Relaxed point defects in CuSi2InP4 (I-42m)

Each is one defect in a periodic cell, named by the atoms that it adds and removes. Nearby atoms may have rearranged, and its site needn't be the most stable one. Unless it was free, the lattice is the bulk crystal's, which may come from another functional.

One interstitial H atom (Cu6HIn6P24Si12, charge +1), relaxed in r2SCAN:
49
Lattice="2.6515 -7.9546 -5.5564 -2.6515 7.9546 -5.5564 10.6062 0 0" pbc="T T T"
Cu 10.355 0.291 -10.821
P 4.122 -1.158 -9.614
P 9.353 -1.24 -9.593
P 6.519 1.232 -9.622
P 1.273 1.299 -9.588
Si 5.328 -2.628 -8.327
Si 10.622 -2.636 -8.298
Si 2.671 0.026 -8.298
Si 7.945 0.02 -8.307
Si 0.001 2.694 -8.303
Si 5.298 2.669 -8.327
P 3.894 -3.852 -7.024
P 9.178 -3.853 -7.007
P 1.458 -1.42 -7.006
P 6.744 -1.413 -7.003
P 3.864 1.479 -6.999
P 9.185 1.45 -7.015
P 6.753 3.871 -7.023
P 1.405 3.951 -7.004
Cu 7.985 -7.934 -5.555
In 5.339 -5.274 -5.568
Cu 2.687 -2.642 -5.559
In 0.017 0.019 -5.563
In 5.329 0.049 -5.569
Cu 2.637 2.717 -5.562
Cu 7.979 2.665 -5.552
In 5.311 5.306 -5.569
In 10.585 -5.297 -5.538
Cu 7.96 -2.634 -5.547
In 0.024 5.332 -5.433
P 1.461 -3.871 -4.122
P 6.749 -3.847 -4.078
P 3.915 -1.416 -4.126
P 9.176 -1.405 -4.105
P 1.439 1.471 -4.108
P 6.758 1.459 -4.084
P 3.882 3.893 -4.086
P 9.161 3.878 -4.065
Si 10.571 -2.713 -2.872
Si 2.753 0.073 -2.875
Si 5.32 -2.621 -2.777
Si 7.954 0.007 -2.781
Si 0.026 2.681 -2.775
Si 5.324 2.681 -2.784
P 1.384 -1.343 -1.662
P 6.536 -1.201 -1.461
P 4.122 1.239 -1.47
P 9.379 1.255 -1.476
H 0.405 -0.371 -1.233

One interstitial H atom (Cu6HIn6P24Si12, charge -1), loosely relaxed in r2SCAN:
49
Lattice="2.6515 -7.9546 -5.5564 -2.6515 7.9546 -5.5564 10.6062 0 0" pbc="T T T"
P 4.084 -1.235 -9.668
P 1.227 1.183 -9.666
P 9.333 -1.214 -9.595
P 6.504 1.225 -9.616
Si 5.298 -2.663 -8.339
Si 10.592 -2.626 -8.305
Si 2.65 -0.021 -8.34
Si 7.913 0 -8.295
Si 0.015 2.618 -8.349
Si 5.261 2.644 -8.318
P 3.872 -3.861 -7.016
P 9.175 -3.859 -7.006
P 1.448 -1.446 -7.006
P 6.696 -1.443 -6.995
P 3.871 1.39 -7.021
P 9.184 1.416 -7.022
P 6.719 3.826 -7.019
P 1.433 3.86 -7.035
In 5.338 -5.311 -5.582
In 10.597 -5.338 -5.564
Cu 7.986 2.647 -5.558
Cu 2.677 2.66 -5.587
In -0.021 5.265 -5.562
In 5.308 5.295 -5.561
Cu 7.922 -2.671 -5.536
Cu 2.684 -2.64 -5.504
In 5.23 -0.066 -5.483
In 10.609 -0.021 -5.548
Cu 2.696 7.935 -5.544
Cu 7.894 7.892 -5.522
P 1.437 -3.914 -4.102
P 9.177 -1.469 -4.09
P 6.759 1.411 -4.123
P 1.386 1.503 -4.143
P 3.888 3.853 -4.085
P 9.135 3.895 -4.053
P 6.691 -3.86 -4.048
P 3.764 -1.356 -3.957
Si 10.589 -2.729 -2.778
Si 5.238 -2.614 -2.791
Si 7.958 -0.015 -2.79
Si -0.014 2.657 -2.776
Si 5.366 2.657 -2.787
Si 2.4 0.282 -2.509
H 1.576 1.156 -1.552
P 6.534 -1.231 -1.475
P 9.386 1.19 -1.47
P 4.208 1.275 -1.451
P 1.116 -1.334 -1.436
